Relaxed surfaces of PrCoSn3 (I4mm)

Miller indices refer to the conventional cell with roughly a = 4.6 Å, c = 10.6 Å. A slab's termination, or an adsorbate's site, needn't be the most stable one. Unless it was free, the lattice is the bulk crystal's, which may come from another functional.

A (100) slab (4 Co, 4 Pr and 12 Sn atoms), relaxed in RPBE:
20
Lattice="4.7612 0 0 0 10.8876 0 0 0 22.7018" pbc="T T F"
Sn 2.381 2.669 7.511
Sn 0 4.782 7.515
Sn 2.381 8.086 7.722
Co 0 7.21 8.067
Pr 0 10.621 8.165
Sn 0 2.743 9.917
Co 2.381 1.796 9.987
Pr 2.381 5.319 10.065
Sn 2.381 10.212 10.297
Sn 0 8.084 10.359
Sn 2.381 2.64 12.343
Sn 0 4.768 12.405
Pr 0 10.763 12.637
Co 0 7.24 12.715
Sn 2.381 8.186 12.785
Pr 2.381 5.177 14.537
Co 2.381 1.767 14.635
Sn 0 2.642 14.98
Sn 0 8.113 15.191
Sn 2.381 10.225 15.187

A (100) slab with C added as an adsorbate (1 C, 8 Co, 8 Pr and 24 Sn atoms), relaxed in RPBE with the first 20 atoms held:
41
Lattice="9.5224 0 0 0 10.8876 0 0 0 22.7018" pbc="T T F"
Sn 2.381 2.669 6.261
Sn 7.142 2.669 6.261
Sn 0 4.782 6.265
Sn 4.761 4.782 6.265
Sn 2.381 8.086 6.472
Sn 7.142 8.086 6.472
Co 0 7.21 6.817
Co 4.761 7.21 6.817
Pr 0 10.621 6.915
Pr 4.761 10.621 6.915
Co 2.381 1.796 8.737
Co 7.142 1.796 8.737
Sn 0 2.743 8.667
Sn 4.761 2.743 8.667
Pr 2.381 5.319 8.815
Pr 7.142 5.319 8.815
Sn 2.381 10.212 9.047
Sn 7.142 10.212 9.047
Sn 0 8.084 9.109
Sn 4.761 8.084 9.109
Sn 2.394 2.628 11.134
Sn 7.129 2.627 11.134
Sn 4.762 4.743 11.122
Sn 0 4.767 11.196
Pr 0.001 10.718 11.338
Pr 4.762 10.726 11.382
Co 0 7.241 11.454
Co 4.761 7.233 11.485
Sn 2.38 8.199 11.486
Sn 7.143 8.198 11.486
Pr 2.452 5.348 13.28
Pr 7.071 5.346 13.28
C 0.002 1.462 13.392
Co 1.747 1.656 13.381
Co 7.78 1.655 13.381
Sn 4.76 2.626 13.548
Sn 0.001 8.057 13.963
Sn 4.762 8.131 13.966
Sn 2.343 10.117 13.975
Sn 7.181 10.117 13.975
Sn 0.001 3.487 14.357

A (100) slab with C added as an adsorbate (1 C, 8 Co, 8 Pr and 24 Sn atoms), relaxed in RPBE with the first 20 atoms held:
41
Lattice="9.5224 0 0 0 10.8876 0 0 0 22.7018" pbc="T T F"
Sn 2.381 2.669 6.261
Sn 7.142 2.669 6.261
Sn 0 4.782 6.265
Sn 4.761 4.782 6.265
Sn 2.381 8.086 6.472
Sn 7.142 8.086 6.472
Co 0 7.21 6.817
Co 4.761 7.21 6.817
Pr 0 10.621 6.915
Pr 4.761 10.621 6.915
Co 2.381 1.796 8.737
Co 7.142 1.796 8.737
Sn 0 2.743 8.667
Sn 4.761 2.743 8.667
Pr 2.381 5.319 8.815
Pr 7.142 5.319 8.815
Sn 2.381 10.212 9.047
Sn 7.142 10.212 9.047
Sn 0 8.084 9.109
Sn 4.761 8.084 9.109
Sn 0 4.776 11.032
Sn 2.411 2.634 11.095
Sn 7.111 2.634 11.095
Sn 4.761 4.793 11.208
Pr 4.76 10.811 11.316
Pr 0.002 10.764 11.37
Co 4.761 7.266 11.481
Sn 2.41 8.267 11.526
Sn 7.112 8.269 11.526
Co 0 7.287 11.685
Pr 2.229 5.255 13.283
Pr 7.293 5.255 13.282
C 0 6.345 13.299
Co 2.381 1.813 13.401
Co 7.142 1.811 13.4
Sn 0 2.537 13.738
Sn 4.762 2.576 13.766
Sn 2.515 10.304 13.941
Sn 7.006 10.304 13.942
Sn 4.761 8.158 13.967
Sn 0 8.426 14.219

A (100) slab (8 Co, 8 Pr and 24 Sn atoms), relaxed in RPBE with the first 20 atoms held:
40
Lattice="9.5224 0 0 0 10.8876 0 0 0 22.7018" pbc="T T F"
Sn 2.381 2.669 6.261
Sn 7.142 2.669 6.261
Sn 0 4.782 6.265
Sn 4.761 4.782 6.265
Sn 2.381 8.086 6.472
Sn 7.142 8.086 6.472
Co 0 7.21 6.817
Co 4.761 7.21 6.817
Pr 0 10.621 6.915
Pr 4.761 10.621 6.915
Co 2.381 1.796 8.737
Co 7.142 1.796 8.737
Sn 0 2.743 8.667
Sn 4.761 2.743 8.667
Pr 2.381 5.319 8.815
Pr 7.142 5.319 8.815
Sn 2.381 10.212 9.047
Sn 7.142 10.212 9.047
Sn 0 8.084 9.109
Sn 4.761 8.084 9.109
Sn 2.381 2.64 11.091
Sn 7.14 2.64 11.091
Sn 0 4.772 11.156
Sn 4.761 4.773 11.157
Pr 0 10.775 11.388
Pr 4.761 10.771 11.385
Co 0 7.244 11.464
Co 4.761 7.244 11.464
Sn 2.381 8.183 11.53
Sn 7.142 8.183 11.53
Pr 2.378 5.168 13.293
Pr 7.141 5.168 13.292
Co 2.377 1.764 13.382
Co 7.141 1.764 13.382
Sn 4.759 2.639 13.728
Sn 9.521 2.645 13.729
Sn 0 8.111 13.936
Sn 4.761 8.109 13.938
Sn 2.382 10.224 13.932
Sn 7.139 10.224 13.932

A (100) slab with CH3 added as an adsorbate (1 C, 8 Co, 3 H, 8 Pr and 24 Sn atoms), relaxed in RPBE with the first 20 atoms held:
44
Lattice="9.5224 0 0 0 10.8876 0 0 0 22.7018" pbc="T T F"
Sn 2.381 2.669 6.261
Sn 7.142 2.669 6.261
Sn 0 4.782 6.265
Sn 4.761 4.782 6.265
Sn 2.381 8.086 6.472
Sn 7.142 8.086 6.472
Co 0 7.21 6.817
Co 4.761 7.21 6.817
Pr 0 10.621 6.915
Pr 4.761 10.621 6.915
Co 2.381 1.796 8.737
Co 7.142 1.796 8.737
Sn 0 2.743 8.667
Sn 4.761 2.743 8.667
Pr 2.381 5.319 8.815
Pr 7.142 5.319 8.815
Sn 2.381 10.212 9.047
Sn 7.142 10.212 9.047
Sn 0 8.084 9.109
Sn 4.761 8.084 9.109
Sn 7.142 2.674 11.062
Sn 0.035 4.769 11.14
Sn 4.726 4.769 11.14
Sn 2.38 2.57 11.16
Pr 4.794 10.75 11.386
Pr 9.49 10.751 11.386
Co 4.774 7.233 11.464
Co 9.509 7.233 11.464
Sn 2.381 8.158 11.537
Sn 7.142 8.193 11.503
Pr 7.142 5.284 13.231
Co 7.142 1.596 13.271
Pr 2.381 5.037 13.396
Co 2.381 1.989 13.65
Sn 4.9 2.666 13.595
Sn 9.384 2.667 13.595
Sn 0.074 8.105 13.937
Sn 4.687 8.105 13.937
Sn 2.381 10.332 13.885
Sn 7.142 10.109 13.965
C 2.38 2.85 15.525
H 2.38 3.959 15.703
H 1.494 2.499 16.077
H 3.263 2.499 16.079

A (100) slab with CH3 added as an adsorbate (1 C, 8 Co, 3 H, 8 Pr and 24 Sn atoms), relaxed in RPBE with the first 20 atoms held:
44
Lattice="9.5224 0 0 0 10.8876 0 0 0 22.7018" pbc="T T F"
Sn 2.381 2.669 6.261
Sn 7.142 2.669 6.261
Sn 0 4.782 6.265
Sn 4.761 4.782 6.265
Sn 2.381 8.086 6.472
Sn 7.142 8.086 6.472
Co 0 7.21 6.817
Co 4.761 7.21 6.817
Pr 0 10.621 6.915
Pr 4.761 10.621 6.915
Co 2.381 1.796 8.737
Co 7.142 1.796 8.737
Sn 0 2.743 8.667
Sn 4.761 2.743 8.667
Pr 2.381 5.319 8.815
Pr 7.142 5.319 8.815
Sn 2.381 10.212 9.047
Sn 7.142 10.212 9.047
Sn 0 8.084 9.109
Sn 4.761 8.084 9.109
Sn 2.381 2.6 11.104
Sn 7.142 2.655 11.07
Sn 0.008 4.754 11.152
Sn 4.753 4.754 11.152
Co 0.01 7.219 11.449
Co 4.751 7.219 11.449
Sn 7.142 8.134 11.526
Sn 2.381 8.194 11.534
Pr 4.83 10.751 11.463
Pr 9.454 10.751 11.463
Co 7.142 1.748 13.338
Pr 7.142 5.109 13.302
Pr 2.381 5.192 13.292
Co 2.381 1.736 13.395
Sn 0.003 2.621 13.73
Sn 4.758 2.621 13.73
Sn 4.777 8.073 13.912
Sn 9.507 8.073 13.912
Sn 2.381 10.193 13.962
Sn 7.142 10.268 14.237
C 7.142 10.108 16.468
H 7.142 9.055 16.769
H 6.243 10.612 16.845
H 8.041 10.612 16.845
